Relaxed structures from a DFT study of an adatom of Ti on free-standing monolayer 1T-ZrSe2

They can include metastable forms and reference structures, such as a clean host or a free molecule. Learned potentials proposed many of the starting structures, and made any amorphous part.

A slab (Se72TiZr36, charge -2), relaxed in r2SCAN+rVV10:
109
Lattice="22.7573 0 0 -11.3786 19.7084 0 0 0 19" pbc="T T F"
Se 20.859 1.095 7.503
Se 3.773 4.369 7.535
Se 7.576 4.365 7.525
Se 11.39 4.364 7.527
Se 15.191 4.369 7.539
Se 5.671 7.664 7.526
Se 9.483 7.665 7.51
Se 13.294 7.664 7.528
Se 7.578 10.966 7.527
Se 11.387 10.966 7.528
Se 9.482 14.257 7.538
Se 1.876 1.077 7.588
Se 5.671 1.071 7.578
Se 9.483 1.065 7.569
Se 13.294 1.072 7.582
Se 17.088 1.078 7.591
Se -0.026 4.372 7.588
Se 18.989 4.372 7.59
Se -1.897 7.659 7.614
Se 1.867 7.662 7.579
Se 17.098 7.661 7.582
Se -3.779 10.953 7.618
Se -0.014 10.954 7.617
Se 3.767 10.965 7.57
Se 15.198 10.964 7.57
Se -5.679 14.244 7.617
Se -1.896 14.234 7.63
Se 1.886 14.245 7.617
Se 5.678 14.262 7.582
Se 13.286 14.261 7.581
Se -7.591 17.521 7.612
Se -3.796 17.504 7.616
Se 0.004 17.505 7.617
Se 3.799 17.522 7.615
Se 7.58 17.546 7.591
Se 11.384 17.546 7.59
Zr 1.855 3.262 9.11
Zr 5.654 3.275 9.104
Zr 9.481 3.285 9.088
Zr 13.308 3.278 9.109
Zr 17.108 3.262 9.114
Zr 3.767 6.545 9.106
Zr 15.196 6.545 9.109
Zr 7.575 6.565 9.067
Zr 11.386 6.566 9.068
Zr 5.689 9.855 9.089
Zr 9.482 9.866 9.068
Zr 13.277 9.855 9.09
Zr 7.595 13.174 9.109
Zr 11.371 13.173 9.108
Zr 9.483 16.47 9.112
Zr 3.732 0.019 9.167
Zr 7.569 0.009 9.154
Zr 11.395 0.01 9.156
Zr 15.231 0.021 9.17
Zr 19.064 0.058 9.215
Zr 22.66 0.058 9.213
Zr 20.862 3.172 9.214
Zr -0.014 6.51 9.168
Zr 18.979 6.508 9.169
Zr -1.895 9.827 9.194
Zr 1.897 9.836 9.156
Zr 17.071 9.835 9.157
Zr -3.797 13.136 9.192
Zr 0.009 13.136 9.192
Zr 15.158 13.149 9.156
Zr 3.81 13.152 9.156
Zr -5.714 16.438 9.193
Zr -1.896 16.432 9.191
Zr 1.922 16.44 9.195
Zr 5.736 16.469 9.171
Zr 13.23 16.466 9.168
Se 9.482 5.484 10.641
Se 7.594 8.754 10.641
Se 11.37 8.755 10.642
Se 3.812 2.21 10.714
Se 7.59 2.212 10.679
Se 11.373 2.212 10.681
Se 15.154 2.21 10.718
Se 1.923 5.48 10.715
Se 5.697 5.479 10.658
Se 13.267 5.48 10.662
Se 17.043 5.481 10.718
Se -3.805 8.745 10.734
Se 0.012 8.744 10.733
Se 3.814 8.752 10.68
Se 15.15 8.753 10.682
Se -5.706 12.035 10.728
Se 1.913 12.035 10.728
Se 5.706 12.029 10.681
Se 9.482 12.034 10.661
Se 13.259 12.03 10.681
Se -7.604 15.327 10.732
Se 3.812 15.326 10.734
Se 7.595 15.303 10.717
Se 11.372 15.304 10.716
Se -5.696 18.632 10.731
Se -1.897 18.633 10.727
Se 1.903 18.632 10.734
Se -1.895 5.45 10.761
Se -1.896 12.039 10.751
Se -3.798 15.332 10.75
Se 0.005 15.332 10.751
Se -9.503 18.627 10.76
Se 5.712 18.626 10.763
Se 0.121 2.26 10.854
Se 18.846 2.26 10.855
Se 9.484 18.476 10.854
Ti 20.863 1.095 11.497

A slab (Se72TiZr36, charge -2, net moment 2 μB), relaxed in r2SCAN+rVV10:
109
Lattice="22.7573 0 0 -11.3786 19.7084 0 0 0 19" pbc="T T F"
Se 5.675 1.093 7.542
Se 9.48 1.088 7.532
Se 13.288 1.085 7.536
Se 17.09 1.083 7.548
Se 20.85 1.103 7.516
Se 3.79 4.386 7.524
Se 7.578 4.383 7.527
Se 11.378 4.38 7.519
Se 15.168 4.383 7.507
Se 18.987 4.368 7.549
Se 1.889 7.663 7.548
Se 5.682 7.668 7.536
Se 9.477 7.669 7.525
Se 13.275 7.667 7.519
Se 17.084 7.66 7.536
Se -3.785 10.949 7.545
Se 3.785 10.955 7.542
Se 7.581 10.956 7.536
Se 11.373 10.956 7.527
Se 15.177 10.956 7.532
Se -5.691 14.241 7.548
Se -1.894 14.234 7.544
Se 5.688 14.243 7.548
Se 9.476 14.235 7.523
Se 13.271 14.248 7.542
Se -3.799 17.518 7.548
Se 0.005 17.514 7.544
Se 1.876 1.098 7.565
Se -0.015 4.377 7.569
Se -1.899 7.656 7.56
Se -0.008 10.949 7.557
Se 1.894 14.242 7.557
Se -7.6 17.528 7.558
Se 3.8 17.527 7.56
Se 7.582 17.534 7.568
Se 11.367 17.536 7.565
Zr 3.778 0.005 9.129
Zr 7.582 0.004 9.106
Zr 11.385 -0.001 9.104
Zr 15.201 0.013 9.122
Zr 22.728 0.017 9.124
Zr 1.929 3.31 9.081
Zr 5.694 3.284 9.109
Zr 9.487 3.284 9.084
Zr 13.281 3.277 9.09
Zr 17.053 3.295 9.058
Zr 18.968 6.54 9.123
Zr -0.004 6.553 9.124
Zr 3.791 6.581 9.114
Zr 7.588 6.569 9.097
Zr 11.383 6.569 9.089
Zr 15.182 6.571 9.091
Zr -1.897 9.841 9.13
Zr -5.685 9.85 9.106
Zr 1.892 9.855 9.117
Zr 5.688 9.857 9.101
Zr 9.485 9.855 9.098
Zr 13.279 9.853 9.085
Zr -3.793 13.137 9.115
Zr 0.001 13.139 9.12
Zr 3.792 13.144 9.117
Zr 7.576 13.137 9.115
Zr 11.383 13.136 9.109
Zr 15.167 13.141 9.107
Zr -5.691 16.424 9.116
Zr -1.894 16.425 9.115
Zr 1.909 16.431 9.128
Zr 5.702 16.436 9.124
Zr 9.478 16.384 9.081
Zr 13.264 16.434 9.129
Zr 19.008 0.021 9.155
Zr 20.865 3.237 9.156
Se 3.811 2.2 10.684
Se 7.597 2.192 10.669
Se 11.378 2.192 10.663
Se 15.159 2.206 10.675
Se -1.893 5.46 10.718
Se 1.911 5.477 10.688
Se 5.697 5.476 10.676
Se 9.489 5.472 10.657
Se 13.278 5.474 10.656
Se 17.049 5.478 10.676
Se -3.798 8.751 10.683
Se 0.002 8.757 10.695
Se 3.801 8.761 10.68
Se 7.588 8.759 10.669
Se 11.385 8.755 10.658
Se 15.17 8.76 10.664
Se -5.69 12.041 10.679
Se -1.896 12.043 10.685
Se 1.899 12.043 10.694
Se 5.692 12.037 10.68
Se 9.485 12.038 10.678
Se 13.28 12.034 10.67
Se -7.585 15.326 10.683
Se -3.793 15.33 10.685
Se 0.002 15.33 10.684
Se 3.796 15.329 10.695
Se 7.592 15.316 10.688
Se 11.379 15.309 10.684
Se -9.493 18.62 10.712
Se -5.686 18.615 10.682
Se -1.893 18.617 10.677
Se 1.901 18.624 10.682
Se 5.704 18.619 10.718
Se 0.126 2.244 10.799
Se 18.834 2.265 10.786
Se 9.497 18.479 10.799
Ti 20.853 1.101 11.493

A slab (Se72TiZr36, charge -2), relaxed in HSE06:
109
Lattice="22.7534 0 0 -11.3767 19.705 0 0 0 19" pbc="T T F"
Se 20.859 1.094 7.515
Se 7.575 4.365 7.544
Se 11.385 4.365 7.542
Se 15.194 4.365 7.548
Se 5.672 7.662 7.543
Se 9.48 7.663 7.529
Se 13.289 7.663 7.542
Se 7.578 10.962 7.543
Se 11.384 10.962 7.544
Se 1.875 1.071 7.597
Se 5.668 1.072 7.589
Se 9.479 1.069 7.578
Se 13.292 1.072 7.584
Se 17.088 1.071 7.591
Se -0.03 4.372 7.593
Se 3.768 4.364 7.551
Se 18.993 4.372 7.591
Se -1.895 7.654 7.616
Se 1.867 7.657 7.585
Se 17.094 7.658 7.584
Se -3.781 10.949 7.613
Se -0.012 10.948 7.612
Se 3.771 10.959 7.575
Se 15.19 10.961 7.578
Se -5.683 14.243 7.616
Se -1.897 14.232 7.62
Se 1.89 14.242 7.612
Se 5.679 14.259 7.584
Se 9.481 14.26 7.551
Se 13.283 14.261 7.589
Se -7.593 17.521 7.622
Se -3.799 17.506 7.617
Se 0.005 17.505 7.614
Se 3.8 17.52 7.616
Se 7.576 17.546 7.593
Se 11.387 17.547 7.597
Zr 1.821 3.242 9.113
Zr 17.14 3.241 9.109
Zr 5.643 3.273 9.113
Zr 9.48 3.283 9.1
Zr 13.317 3.274 9.108
Zr 3.76 6.536 9.111
Zr 15.201 6.536 9.108
Zr 7.573 6.562 9.081
Zr 11.388 6.562 9.08
Zr 5.687 9.853 9.099
Zr 9.481 9.865 9.081
Zr 13.275 9.853 9.1
Zr 7.597 13.18 9.11
Zr 11.365 13.18 9.113
Zr 9.48 16.506 9.112
Zr 3.724 0.02 9.174
Zr 7.566 0.009 9.159
Zr 11.395 0.009 9.156
Zr 15.236 0.02 9.168
Zr 19.076 0.067 9.243
Zr 22.638 0.067 9.246
Zr 20.858 3.152 9.243
Zr -0.017 6.501 9.169
Zr 18.978 6.5 9.168
Zr -1.896 9.824 9.188
Zr 1.895 9.833 9.154
Zr 17.067 9.832 9.155
Zr -3.799 13.133 9.179
Zr 0.007 13.133 9.177
Zr 3.809 13.149 9.154
Zr 15.153 13.148 9.159
Zr -5.714 16.436 9.194
Zr -1.896 16.429 9.18
Zr 1.921 16.436 9.188
Zr 5.739 16.469 9.168
Zr 13.221 16.469 9.174
Se 3.806 2.208 10.716
Se 7.588 2.209 10.683
Se 11.376 2.209 10.68
Se 15.155 2.207 10.71
Se 1.918 5.479 10.712
Se 5.692 5.477 10.665
Se 9.481 5.482 10.65
Se 13.27 5.475 10.662
Se 17.043 5.477 10.71
Se -3.802 8.746 10.725
Se 0.011 8.747 10.725
Se 15.152 8.749 10.68
Se 3.809 8.751 10.68
Se 7.591 8.754 10.65
Se 11.37 8.753 10.65
Se -5.7 12.034 10.72
Se -1.895 12.04 10.736
Se 1.908 12.035 10.718
Se 5.703 12.031 10.68
Se 9.48 12.037 10.665
Se 13.257 12.029 10.682
Se -7.599 15.322 10.73
Se -3.793 15.326 10.739
Se 0.002 15.327 10.736
Se 3.807 15.323 10.725
Se 7.591 15.305 10.712
Se 11.368 15.305 10.715
Se -5.692 18.625 10.731
Se -1.895 18.624 10.721
Se 1.901 18.625 10.725
Se -1.896 5.458 10.765
Se -9.496 18.619 10.771
Se 5.702 18.619 10.765
Se 0.121 2.261 10.861
Se 18.84 2.26 10.858
Se 9.479 18.47 10.86
Ti 20.857 1.095 11.485

A slab (Se72TiZr36, charge +2, net moment 2 μB), relaxed in HSE06:
109
Lattice="22.7534 0 0 -11.3767 19.705 0 0 0 19" pbc="T T F"
Se 1.921 1.078 7.391
Se 5.739 1.103 7.391
Se 9.491 1.099 7.443
Se 17.026 1.118 7.436
Se 20.817 1.088 7.414
Se -0.004 4.369 7.386
Se 3.809 4.368 7.385
Se 7.606 4.369 7.417
Se 18.934 4.373 7.427
Se 9.5 7.65 7.417
Se -1.908 7.663 7.387
Se 1.895 7.661 7.365
Se 5.705 7.654 7.377
Se 13.275 7.651 7.444
Se 17.049 7.658 7.426
Se 7.602 10.939 7.387
Se 11.396 10.898 7.39
Se 15.161 10.941 7.431
Se -3.802 10.954 7.404
Se -0.009 10.952 7.377
Se 3.794 10.95 7.365
Se -5.697 14.237 7.425
Se -1.907 14.237 7.404
Se 1.891 14.242 7.386
Se 5.696 14.241 7.388
Se 9.508 14.221 7.395
Se 13.281 14.246 7.434
Se -7.595 17.502 7.435
Se -3.792 17.526 7.43
Se -0.004 17.532 7.425
Se 3.786 17.542 7.428
Se 7.574 17.554 7.419
Se 13.275 1.105 7.459
Se 11.387 4.373 7.458
Se 15.161 4.373 7.46
Se 11.401 17.501 7.451
Zr -0.005 0.082 8.846
Zr 3.921 0.052 8.895
Zr 1.916 3.324 8.949
Zr 0.003 6.584 8.93
Zr 3.791 6.585 8.923
Zr 5.674 9.844 8.922
Zr 1.89 9.856 8.927
Zr 11.397 12.995 8.893
Zr -0.002 13.129 8.95
Zr 3.779 13.127 8.93
Zr 9.409 16.384 8.853
Zr 11.376 0.002 9.011
Zr 18.828 0.078 8.956
Zr -1.901 3.331 8.965
Zr 5.713 3.327 8.987
Zr 9.49 3.289 9.02
Zr 13.263 3.29 9.044
Zr 17.04 3.335 9.041
Zr -3.786 6.589 8.963
Zr 7.589 6.565 8.964
Zr 11.377 6.557 9.02
Zr 15.168 6.568 9.012
Zr 9.455 9.809 8.988
Zr 13.304 9.805 9.018
Zr -5.67 9.852 8.973
Zr -1.89 9.858 8.95
Zr -7.564 13.113 8.984
Zr -3.785 13.133 8.974
Zr 7.558 13.1 8.952
Zr -9.441 16.397 8.997
Zr -5.658 16.417 8.985
Zr -1.886 16.406 8.973
Zr 1.881 16.406 8.961
Zr 5.645 16.403 8.969
Zr -3.738 19.702 9.017
Zr 3.735 19.702 9.042
Se 0.007 2.176 10.495
Se 3.799 2.185 10.503
Se 18.974 2.187 10.549
Se -1.879 5.482 10.523
Se 1.899 5.48 10.502
Se 5.675 5.491 10.525
Se -3.777 8.762 10.532
Se 0.01 8.756 10.501
Se 3.791 8.759 10.492
Se 7.562 8.761 10.525
Se -5.684 12.042 10.547
Se -1.887 12.037 10.523
Se 1.903 12.035 10.501
Se 5.684 12.036 10.503
Se 9.489 12.038 10.502
Se 13.253 12.045 10.537
Se -3.79 15.323 10.547
Se 0.004 15.312 10.531
Se 3.793 15.308 10.524
Se 7.599 15.327 10.499
Se -5.7 18.627 10.539
Se 5.698 18.603 10.55
Se 7.576 2.195 10.558
Se 11.368 2.182 10.587
Se 15.169 2.19 10.591
Se 9.463 5.484 10.564
Se 13.275 5.484 10.587
Se 17.085 5.495 10.575
Se 11.367 8.762 10.558
Se 15.186 8.764 10.57
Se 11.336 15.246 10.576
Se -7.589 15.329 10.565
Se -1.893 18.592 10.569
Se 1.887 18.583 10.574
Se 9.473 18.619 10.569
Se -9.435 18.687 10.572
Ti 11.424 17.487 11.635

A slab (Se72TiZr36, charge +1, net moment 3 μB), relaxed in HSE06:
109
Lattice="22.7534 0 0 -11.3767 19.705 0 0 0 19" pbc="T T F"
Se 1.87 1.08 7.533
Se 5.677 1.095 7.488
Se 9.481 1.092 7.469
Se 13.284 1.095 7.487
Se 17.092 1.079 7.533
Se -0.027 4.367 7.532
Se 3.804 4.389 7.464
Se 7.581 4.381 7.467
Se 11.381 4.38 7.467
Se 15.159 4.387 7.465
Se 18.988 4.366 7.532
Se -1.896 7.65 7.506
Se 1.889 7.658 7.489
Se 5.685 7.663 7.468
Se 9.481 7.667 7.467
Se 13.276 7.663 7.467
Se 17.073 7.657 7.488
Se -3.786 10.947 7.478
Se -0.006 10.946 7.478
Se 3.788 10.952 7.47
Se 7.585 10.954 7.469
Se 11.376 10.954 7.469
Se 15.173 10.953 7.469
Se -5.687 14.239 7.477
Se -1.896 14.234 7.474
Se 1.895 14.239 7.478
Se 5.693 14.245 7.49
Se 9.48 14.223 7.469
Se 13.268 14.246 7.489
Se -7.597 17.525 7.506
Se -3.797 17.515 7.477
Se 0.005 17.515 7.477
Se 3.805 17.525 7.505
Se 11.377 17.55 7.534
Se 7.584 17.55 7.534
Se 20.857 1.097 7.619
Zr 1.971 3.333 8.991
Zr 9.481 3.288 9.021
Zr 16.993 3.332 8.993
Zr 7.591 6.575 9.034
Zr 11.371 6.575 9.033
Zr -5.682 9.861 9.032
Zr -1.896 9.857 9.05
Zr 1.89 9.862 9.034
Zr 5.691 9.857 9.023
Zr 9.481 9.85 9.035
Zr 13.271 9.857 9.022
Zr -7.572 13.136 9.032
Zr -3.789 13.14 9.038
Zr -0.004 13.141 9.037
Zr 3.78 13.136 9.033
Zr 9.48 16.343 8.999
Zr -5.686 16.423 9.048
Zr -1.896 16.418 9.037
Zr 1.894 16.422 9.047
Zr -3.785 19.698 9.032
Zr -0.006 19.699 9.032
Zr 3.811 0.006 9.068
Zr 15.151 0.007 9.068
Zr -1.895 3.308 9.131
Zr 5.721 3.283 9.053
Zr 13.242 3.283 9.053
Zr -3.8 6.581 9.069
Zr 0.009 6.582 9.068
Zr 3.806 6.602 9.053
Zr 15.156 6.601 9.052
Zr 7.567 13.117 9.055
Zr 11.396 13.117 9.054
Zr -9.472 16.406 9.07
Zr 5.679 16.406 9.069
Zr -11.349 19.692 9.129
Zr 7.557 19.692 9.131
Se 3.807 2.213 10.608
Se 7.597 2.189 10.6
Se 11.365 2.189 10.6
Se 15.154 2.212 10.609
Se 1.921 5.476 10.609
Se 5.698 5.481 10.599
Se 9.481 5.474 10.591
Se 13.264 5.481 10.598
Se 17.041 5.476 10.609
Se -3.798 8.77 10.615
Se 0.006 8.77 10.616
Se 3.795 8.771 10.602
Se 7.583 8.761 10.592
Se 11.379 8.761 10.591
Se 15.166 8.771 10.601
Se -5.688 12.045 10.6
Se -1.896 12.048 10.604
Se 1.896 12.046 10.6
Se 5.679 12.036 10.602
Se 9.481 12.035 10.6
Se 13.282 12.036 10.601
Se -7.578 15.32 10.615
Se -3.789 15.327 10.603
Se -0.003 15.327 10.603
Se 3.786 15.32 10.615
Se 7.594 15.307 10.611
Se 11.367 15.307 10.611
Se -5.676 18.612 10.615
Se -1.896 18.612 10.599
Se 1.884 18.612 10.614
Se 0.12 2.261 10.73
Se 18.842 2.261 10.731
Se -1.896 5.497 10.664
Se 9.481 18.476 10.731
Se -9.462 18.604 10.664
Se 5.669 18.603 10.665
Ti 20.858 1.1 11.536

A slab (Se72TiZr36, net moment 2 μB), relaxed in HSE06:
109
Lattice="22.7534 0 0 -11.3767 19.705 0 0 0 19" pbc="T T F"
Se 5.693 1.1 7.509
Se 9.478 1.092 7.504
Se 13.279 1.09 7.507
Se 17.063 1.097 7.515
Se 3.776 4.369 7.54
Se 7.578 4.38 7.508
Se 11.378 4.38 7.501
Se 15.177 4.378 7.507
Se 18.979 4.366 7.538
Se -1.886 7.66 7.534
Se 1.89 7.66 7.538
Se 5.679 7.671 7.527
Se 9.477 7.671 7.51
Se 13.275 7.669 7.506
Se 17.075 7.668 7.519
Se 0.003 10.948 7.533
Se 11.375 10.944 7.512
Se -3.789 10.957 7.531
Se 3.794 10.957 7.54
Se 7.587 10.97 7.543
Se 15.166 10.967 7.532
Se -5.706 14.243 7.547
Se -1.901 14.226 7.532
Se 1.906 14.227 7.537
Se -3.809 17.508 7.531
Se 0.003 17.506 7.52
Se 3.814 17.508 7.541
Se 11.372 17.518 7.49
Se 1.867 1.058 7.589
Se 20.884 1.057 7.591
Se 0 4.359 7.556
Se 5.706 14.242 7.56
Se 9.498 14.277 7.593
Se 13.251 14.277 7.587
Se -7.633 17.513 7.585
Se 7.63 17.512 7.593
Zr 3.844 0.027 9.047
Zr 18.915 0.028 9.056
Zr 1.886 3.256 9.118
Zr 5.689 3.301 9.089
Zr 9.481 3.285 9.063
Zr 13.273 3.286 9.063
Zr 17.066 3.301 9.089
Zr 20.869 3.255 9.12
Zr -3.784 6.564 9.086
Zr 0.001 6.558 9.11
Zr 3.785 6.565 9.092
Zr 7.581 6.57 9.067
Zr 11.377 6.569 9.064
Zr 15.174 6.57 9.062
Zr 9.465 9.843 9.092
Zr 13.289 9.844 9.085
Zr -5.687 9.861 9.081
Zr -1.895 9.852 9.092
Zr 1.898 9.853 9.097
Zr 5.687 9.861 9.094
Zr -3.798 13.141 9.104
Zr 0.002 13.138 9.093
Zr 3.803 13.144 9.114
Zr 11.378 13.078 9.051
Zr 7.604 13.161 9.124
Zr 15.152 13.162 9.112
Zr -5.715 16.423 9.111
Zr -1.901 16.418 9.082
Zr 1.904 16.417 9.089
Zr 5.72 16.428 9.125
Zr -3.777 19.698 9.082
Zr 0.001 19.702 9.062
Zr 3.778 19.699 9.09
Zr 9.57 16.472 9.189
Zr 13.185 16.473 9.182
Zr 11.377 19.603 9.186
Se 7.594 2.193 10.633
Se 11.377 2.191 10.623
Se 15.16 2.196 10.636
Se 5.696 5.48 10.648
Se 9.483 5.473 10.625
Se 13.274 5.474 10.623
Se 17.058 5.483 10.645
Se 11.38 8.749 10.635
Se -3.797 8.758 10.646
Se 15.173 8.75 10.642
Se -0.002 15.332 10.648
Se -1.887 18.613 10.641
Se 1.885 18.615 10.646
Se 0.001 2.173 10.708
Se 3.818 2.198 10.657
Se 18.938 2.202 10.661
Se -1.903 5.475 10.664
Se 1.901 5.473 10.665
Se 7.584 8.748 10.65
Se -0.002 8.76 10.658
Se 3.795 8.756 10.655
Se -5.692 12.04 10.657
Se -1.897 12.043 10.655
Se 1.893 12.042 10.66
Se 5.693 12.039 10.669
Se 9.487 12.017 10.661
Se 13.272 12.017 10.655
Se -7.595 15.334 10.7
Se -3.792 15.333 10.657
Se 3.788 15.334 10.668
Se 7.6 15.336 10.711
Se -5.666 18.627 10.652
Se 5.667 18.627 10.663
Se 11.38 15.155 10.817
Se -9.328 18.696 10.814
Se 9.334 18.697 10.82
Ti 11.381 17.517 11.51

A slab (Se72TiZr36, charge +2, net moment 2 μB), relaxed in rev-vdW-DF2:
109
Lattice="22.6628 0 0 -11.3314 19.6266 0 0 0 19" pbc="T T F"
Se 9.441 1.114 7.842
Se -3.795 10.896 7.809
Se 0.014 10.896 7.81
Se 3.793 10.895 7.842
Se 15.088 10.895 7.84
Se -5.683 14.168 7.809
Se -1.89 14.177 7.784
Se 1.902 14.168 7.81
Se -3.779 17.466 7.81
Se -0.002 17.466 7.81
Se 1.917 1.105 7.941
Se 5.669 1.117 7.874
Se 13.212 1.116 7.874
Se 16.962 1.105 7.939
Se 0.024 4.383 7.941
Se 3.812 4.385 7.889
Se 7.554 4.377 7.883
Se 11.327 4.376 7.882
Se 15.068 4.385 7.887
Se 18.856 4.384 7.939
Se -1.891 7.619 7.876
Se 1.91 7.626 7.875
Se 5.676 7.63 7.883
Se 9.44 7.634 7.893
Se 13.205 7.629 7.881
Se 16.971 7.626 7.873
Se 7.562 10.897 7.883
Se 11.318 10.897 7.881
Se 9.44 14.134 7.888
Se 5.682 14.16 7.875
Se 13.199 14.159 7.873
Se 7.548 17.415 7.942
Se 11.333 17.414 7.941
Se -7.57 17.456 7.876
Se 3.788 17.455 7.877
Se 20.772 1.092 8.566
Zr 7.585 0.001 9.421
Zr 11.294 0.001 9.421
Zr -5.684 9.846 9.419
Zr 1.902 9.845 9.421
Zr -1.891 9.851 9.381
Zr -7.539 13.057 9.42
Zr -3.771 13.091 9.369
Zr -0.011 13.091 9.371
Zr 3.757 13.057 9.422
Zr -5.636 16.339 9.381
Zr -1.891 16.347 9.37
Zr 1.855 16.339 9.383
Zr 2.02 3.349 9.495
Zr 5.719 3.29 9.501
Zr 9.441 3.291 9.465
Zr 13.163 3.29 9.501
Zr 16.862 3.349 9.494
Zr -1.894 3.609 9.508
Zr 3.816 6.584 9.502
Zr 7.566 6.552 9.485
Zr 11.314 6.552 9.484
Zr 15.064 6.583 9.5
Zr -3.829 6.652 9.478
Zr 0.046 6.651 9.479
Zr 5.68 9.806 9.465
Zr 9.441 9.799 9.484
Zr 13.202 9.805 9.463
Zr 7.539 13.03 9.502
Zr 11.342 13.029 9.5
Zr 9.441 16.203 9.494
Zr -9.376 16.262 9.478
Zr 5.595 16.263 9.48
Zr -11.043 19.461 9.51
Zr 7.26 19.463 9.509
Zr -7.439 19.616 9.479
Zr 3.656 19.617 9.48
Se 7.576 2.155 11.048
Se 11.305 2.155 11.048
Se -3.771 8.79 11.029
Se -0.012 8.79 11.03
Se 3.763 8.759 11.048
Se 15.118 8.76 11.046
Se -5.643 12.01 11.001
Se -1.891 12.016 10.97
Se 1.861 12.01 11.003
Se 5.627 11.989 11.048
Se 13.254 11.989 11.047
Se -7.495 15.242 11.029
Se 3.714 15.243 11.031
Se -3.762 15.257 10.969
Se -0.02 15.257 10.97
Se -5.616 18.497 11.03
Se -1.891 18.508 11.003
Se 1.834 18.497 11.031
Se 3.827 2.18 11.074
Se 15.054 2.18 11.074
Se 9.441 5.446 11.067
Se 1.91 5.5 11.074
Se 5.679 5.462 11.077
Se 13.203 5.463 11.076
Se 16.971 5.501 11.073
Se 7.545 8.729 11.067
Se 11.337 8.729 11.066
Se 9.441 11.978 11.076
Se 7.524 15.223 11.075
Se 11.358 15.223 11.073
Ti 20.773 1.092 11.202
Se 0.176 2.285 11.216
Se 18.705 2.286 11.215
Se -1.892 5.591 11.152
Se 9.441 18.333 11.216
Se -9.325 18.468 11.152
Se 5.545 18.47 11.153
